Relaxed surfaces of K2H3PSeO8 (Pc)

Miller indices refer to the conventional cell with roughly a = 7.4 Å, b = 7.6 Å, c = 9.7 Å, beta = 128.9°. A slab's termination, or an adsorbate's site, needn't be the most stable one. Unless it was free, the lattice is the bulk crystal's, which may come from another functional.

A (001) slab (12 H, 8 K, 32 O, 4 P and 4 Se atoms), relaxed in r2SCAN with the first 25 atoms held:
60
Lattice="7.171 0 0 0 7.5155 0 0 0 29.4924" pbc="T T F"
O 3.873 6.833 12.093
K 3.33 4.177 12.362
Se 6.971 4.094 12.63
P 4.816 0.29 12.693
K 1.349 0.348 13.003
O 0.819 2.993 13.26
O 4.09 1.507 13.363
O 6.026 4.714 13.845
H 5.848 6.173 13.767
O 5.754 7.205 13.793
H 4.42 1.78 14.297
O 3.058 4.086 15.195
H 2.949 5.608 15.303
O 2.828 6.62 15.285
O 4.905 2.168 15.665
O 0.953 0.682 15.8
K 0.41 3.338 16.07
Se 4.051 3.421 16.337
P 1.896 7.225 16.401
K 5.6 7.168 16.711
O 5.071 4.523 16.968
O 1.17 6.009 17.07
O 2.834 0.31 17.5
H 2.928 1.343 17.474
O 3.106 2.802 17.553
O 1.662 4.104 7.948
H 1.597 5.646 7.964
O 1.539 6.665 7.972
O 6.772 0.75 8.424
O 3.668 2.286 8.358
K 6.265 3.345 8.639
Se 2.748 3.464 9.013
P 0.553 7.296 9.005
K 4.19 7.265 9.143
O 3.711 4.648 9.621
O 6.943 6.081 9.66
H 1.598 1.406 10.14
O 1.446 0.367 10.159
O 1.872 2.817 10.293
H 0.138 5.788 10.539
O 5.967 3.432 11.509
O 5.768 0.898 11.612
H 5.868 1.91 11.593
O 0.66 5.359 12.024
H 1.464 5.729 17.984
O 0.126 3.275 18.927
H 0.019 1.871 19.091
O 7.107 0.824 19.211
O 1.865 5.285 19.495
K 4.571 4.233 19.627
O 5.078 6.954 19.876
Se 1.039 3.996 20.118
K 2.563 0.331 20.238
P 6.2 0.276 20.353
O 2.079 2.928 20.775
O 5.6 1.549 21.111
O 7.114 4.545 21.237
H 7.128 6.06 21.348
O 7.152 7.091 21.372
H 6.247 2.124 21.545

A (010) slab (12 H, 8 K, 32 O, 4 P and 4 Se atoms), relaxed in r2SCAN with the first 40 atoms held:
60
Lattice="7.171 0 0 -1.3315 7.4152 0 0 0 33.77" pbc="T T F"
O 0.165 5.132 12.232
O 2.541 0.909 12.445
K 2.937 3.705 12.78
P 6.404 4.016 12.837
O 3.091 6.624 12.817
P 3.484 0.308 13.418
O 0.171 2.916 13.437
K -1.314 7.413 13.475
O 5.461 4.616 13.809
O 4.416 1.424 14.023
H 0.265 2.942 14.47
O 1.427 7.054 14.634
H 1.757 6.119 14.907
H 4.538 1.406 15.034
O 2.242 4.751 15.296
O 0.443 2.864 15.929
O 5.327 7.156 16.12
Se 1.388 4.079 16.549
K 4.918 4.347 16.465
O 4.647 1.513 16.557
Se 5.639 0.371 17.221
O 0.395 5.221 17.213
K 1.998 0.639 17.305
O 2.408 3.449 17.65
O 3.363 6.571 17.841
O 6.493 1.043 18.474
H 0.286 5.114 18.736
H 6.009 2.412 18.863
O 5.678 3.346 19.136
H 3.185 6.65 19.3
O 0.165 5.132 19.747
O 2.541 0.909 19.961
K 2.937 3.705 20.295
O 3.091 6.624 20.333
P 6.404 4.016 20.352
P 3.484 0.308 20.933
O 0.171 2.916 20.953
K -1.314 7.413 20.99
O 5.461 4.616 21.325
O 4.416 1.424 21.538
O 0.914 5.73 8.498
O 2.755 3.658 8.65
K 2.108 1.003 9.221
Se 1.527 4.474 9.323
O 0.405 3.345 9.804
H 6.286 3.379 10.812
O 2.092 5.155 10.804
H 1.003 5.07 11.545
O 5.679 3.334 11.619
H 2.78 6.279 11.935
H -0.14 2.571 21.835
H 5.255 1.362 22.225
O 1.427 7.042 22.151
O 6.343 1.447 22.966
H 2.035 7.086 22.958
O 3.325 7.053 23.966
Se 5.779 0.766 24.447
K 5.028 4.711 24.549
O 5.675 7.365 25.12
O 5.165 2.022 25.272

A (001) slab (24 H, 16 K, 64 O, 8 P and 8 Se atoms), relaxed in r2SCAN with the first 54 atoms held:
120
Lattice="7.5155 0 0 0 14.342 0 0 0 30.3905" pbc="T T F"
O 4.086 4.113 12.386
O 4.086 11.284 12.386
H 5.608 4.222 12.493
O 6.62 4.343 12.475
H 5.608 11.393 12.493
O 6.62 11.514 12.475
O 2.168 2.266 12.856
O 2.168 9.437 12.856
O 0.682 6.218 12.991
O 0.682 13.389 12.991
K 3.338 6.761 13.26
K 3.338 13.932 13.26
Se 3.421 3.12 13.528
Se 3.421 10.291 13.528
P 7.225 5.275 13.591
P 7.225 12.446 13.591
K 7.168 1.571 13.901
K 7.168 8.742 13.901
O 4.523 2.1 14.158
O 4.523 9.271 14.158
O 6.009 6.001 14.261
O 6.009 13.172 14.261
O 2.802 4.065 14.743
H 1.343 4.243 14.665
O 0.31 4.337 14.691
O 2.802 11.236 14.743
H 1.343 11.414 14.665
O 0.31 11.508 14.691
H 5.736 5.67 15.195
H 5.736 12.841 15.195
O 3.43 7.032 16.093
O 3.43 14.203 16.093
O 0.896 0.092 16.183
H 1.907 7.141 16.201
O 0.896 7.263 16.183
H 1.907 14.312 16.201
O 5.347 5.186 16.564
O 5.347 12.357 16.564
O 6.833 1.967 16.698
O 6.833 9.138 16.698
K 4.177 2.51 16.968
K 4.177 9.681 16.968
Se 4.094 6.04 17.235
Se 4.094 13.211 17.235
P 0.29 1.024 17.299
P 0.29 8.195 17.299
K 0.348 4.491 17.609
K 0.348 11.662 17.609
O 2.993 5.02 17.866
O 2.993 12.191 17.866
O 1.507 1.75 17.968
O 1.507 8.921 17.968
H 6.173 7.162 18.372
H 6.173 14.333 18.372
H 5.93 0.421 8.264
O 3.391 1.369 8.47
H 1.677 1.312 8.634
O 3.409 8.309 8.643
H 1.868 8.451 8.743
O 0.855 8.555 8.785
O 5.512 14.033 8.753
O 0.735 1.19 8.908
O 5.257 6.351 9.152
O 6.861 10.536 9.318
O 6.73 3.18 9.356
Se 4.035 0.301 9.513
K 4.141 3.918 9.676
K 4.22 10.687 9.672
Se 4.057 7.279 9.762
O 3.179 13.299 9.765
P 0.279 9.521 9.869
P 0.2 2.261 9.957
K 0.239 5.917 10.212
K 0.441 12.858 10.29
O 2.882 6.314 10.382
O 1.457 2.942 10.564
O 1.517 10.216 10.554
O 4.521 1.009 10.903
H 6.127 8.47 10.927
H 6.112 1.274 11.032
O 4.677 8.228 10.993
O 7.156 8.609 10.975
O 7.106 1.346 11.092
H 1.759 2.671 11.538
H 1.782 9.876 11.494
O 7.206 0.088 18.391
O 4.705 6.977 18.447
O 7.2 7.234 18.379
O 4.718 14.187 18.416
H 1.8 1.438 18.921
H 1.783 8.603 18.968
O 4.151 2.821 19.674
O 4.098 9.882 19.706
H 5.593 2.956 19.829
H 5.686 10.144 19.817
O 6.676 10.282 19.79
O 6.623 3.103 19.888
O 2.11 8.146 20.216
O 2.213 1.029 20.263
O 0.814 12.081 20.361
K 3.198 5.539 20.634
O 0.444 5.083 20.705
K 3.453 12.5 20.76
Se 3.464 1.919 20.894
Se 3.399 8.987 20.904
P 7.177 11.308 20.938
P 7.14 3.923 21.119
K 7.162 0.167 21.214
K 7.089 7.757 21.217
O 6.006 12.096 21.429
O 4.424 7.863 21.5
O 4.573 0.968 21.596
O 5.841 4.426 21.898
O 2.839 3.015 21.971
O 0.319 2.915 22.081
H 1.355 2.95 22.067
O 2.812 9.987 22.055
H 1.177 10.232 22.077
O 0.185 10.327 22.086
H 5.402 3.752 22.435

A (21-2) slab (24 H, 16 K, 64 O, 8 P and 8 Se atoms), relaxed in r2SCAN with the first 49 atoms held:
120
Lattice="7.5338 0 0 1.2674 16.6057 0 0 0 28.4624" pbc="T T F"
O 3.732 6.662 12.139
O 2.928 14.239 12.072
P 4.713 3.244 12.245
O 2.111 9.566 12.255
K 5.673 11.625 12.277
H 3.089 9.387 12.516
P 1.58 11.021 12.492
H 2.819 12.85 12.546
K 5.392 15.968 12.517
K 1.273 2.692 12.572
Se 5.032 7.593 12.559
H 3.819 5.23 12.672
Se 1.898 15.287 12.845
K 0.992 6.905 12.873
O 4.521 9.135 12.894
O 2.828 11.874 12.897
O 3.779 4.265 12.997
O 1.432 0.057 13.184
O 5.961 3.01 13.16
H 5.952 2.117 13.688
O 5.832 6.975 13.834
O 8.18 10.947 13.759
O 6.511 13.793 14.169
H 7.49 14.109 14.198
O 1.388 14.56 14.246
H 8.219 10.081 14.294
O 6.061 0.865 14.453
O 0.822 4.749 14.529
O 8.133 8.756 15.055
O 5.223 11.817 15.109
O 2.928 7.436 15.266
O 5 16.465 15.334
O 2.111 2.763 15.45
P 5.98 13.047 15.44
K 5.673 4.822 15.471
H 3.089 2.584 15.711
P 1.58 4.218 15.687
H 2.819 6.048 15.741
K 5.392 9.165 15.711
Se 5.032 0.79 15.753
K 2.54 12.495 15.767
H 5.086 15.033 15.867
Se 1.898 8.484 16.039
K 0.992 0.103 16.068
O 4.521 2.332 16.089
O 2.828 5.071 16.091
O 5.047 14.068 16.192
O 2.699 9.86 16.379
O 7.229 12.813 16.355
O 5.159 10.856 7.777
H 5.424 11.814 7.924
O 5.879 13.395 8.211
O 6.49 1.174 8.398
O 1.457 1.857 8.447
H 1.375 2.846 8.634
O 6.855 5.597 8.637
O 2.066 16.082 8.623
O 4.014 8.769 8.684
H 3.046 15.9 8.807
P 0.298 0.924 8.94
O 1.731 4.332 9.032
P 4.761 10.005 9.017
O 4.566 15.643 9.132
K 4.14 1.696 9.214
O 3.448 13.22 9.317
K 4.25 6.134 9.382
K 1.423 9.343 9.446
Se 4.896 14.043 9.361
Se 0.606 5.395 9.589
H 3.715 11.901 9.686
K 8.338 13.781 9.696
O 6.126 9.704 9.766
O 1.389 6.757 10.032
O 3.93 10.908 9.998
H 6.055 8.895 10.373
O 0.364 1.1 10.523
O 5.658 13.855 10.804
H 7.433 0.368 11.008
O 5.221 3.924 10.98
H 6.575 4.393 11
O 7.585 4.716 11.087
O 6.078 7.649 11.284
O 8.353 11.543 11.333
O 8.145 15.599 11.865
O 3.942 1.976 12.037
H 7.186 11.937 16.893
O 0.672 4.169 16.975
O 5.811 0.181 17.058
O 6.416 7.09 17.363
H 7.404 7.347 17.381
H 0.652 3.287 17.517
O 1.365 7.781 17.453
O 7.261 10.696 17.707
O 2.224 14.343 17.838
O 2.806 0.754 18.336
O 0.472 2.074 18.329
O 4.843 9.886 18.6
K 7.093 14.532 18.559
O 5.453 5.117 18.683
P 5.818 6.547 18.714
K 5.251 2.429 18.797
H 4.684 8.41 18.842
H 4.278 16.018 18.758
K 2.406 5.535 18.858
O 4.524 7.407 18.962
K 2.166 10.167 19.047
Se 6.281 10.581 19.043
O 4.409 15.01 19.044
P 3.052 14.242 19.071
Se 1.771 1.661 19.286
O 3.422 12.743 19.378
H 4.395 12.538 19.519
O 5.971 12.091 19.612
O 2.587 3.009 19.721
O 6.875 6.901 19.828
H 6.956 7.884 19.973
O 7.075 9.617 20.11
O 2.242 14.737 20.327
O 1.233 0.759 20.537
H 2.335 15.73 20.458

A (100) slab (12 H, 8 K, 32 O, 4 P and 4 Se atoms), relaxed in r2SCAN with the first 26 atoms held:
60
Lattice="7.5155 0 0 0 9.4385 0 0 0 25.6681" pbc="T T F"
H 1.343 2.526 10.628
H 6.173 7.245 10.628
Se 3.421 0.938 10.806
O 2.802 2.478 10.816
Se 4.094 5.658 10.806
O 4.714 7.197 10.816
O 5.347 4.602 11.061
O 2.168 9.321 11.061
O 4.523 0.803 11.997
O 2.993 5.522 11.997
K 7.168 0.274 12.254
K 0.348 4.993 12.254
K 4.177 3.264 13.414
K 3.338 7.983 13.414
O 6.833 2.716 13.674
O 0.682 7.435 13.674
O 1.507 3.579 14.63
O 6.009 8.299 14.63
O 0.896 1.151 14.828
P 0.29 2.604 14.786
O 6.62 5.87 14.828
P 7.225 7.323 14.786
H 1.907 1.09 14.935
H 5.608 5.809 14.935
O 3.43 0.938 14.954
O 4.086 5.657 14.954
O 0.802 2.396 8.064
K 3.303 3.035 8.098
O 6.713 7.115 8.064
K 4.212 7.754 8.098
O 6.039 3.237 8.946
O 1.477 7.957 8.946
P 7.292 2.297 9.117
P 0.224 7.016 9.117
O 6.686 0.843 9.198
O 0.83 5.563 9.198
O 4.08 0.681 9.307
H 5.695 0.816 9.302
O 3.436 5.4 9.307
H 1.821 5.535 9.302
H 5.824 3.801 9.753
H 1.692 8.52 9.753
O 0.319 2.62 10.56
O 7.197 7.339 10.56
H 1.778 4.08 15.459
H 5.738 8.799 15.459
H 5.831 2.748 16.241
O 7.201 2.844 16.184
H 1.685 7.467 16.241
O 0.315 7.564 16.184
Se 4.074 1.222 16.448
O 4.752 2.791 16.352
Se 3.442 5.941 16.448
O 2.763 7.511 16.352
O 5.332 0.209 16.735
O 2.183 4.928 16.735
K 0.404 0.485 17.452
K 7.111 5.204 17.452
O 2.948 1.248 17.602
O 4.567 5.967 17.602
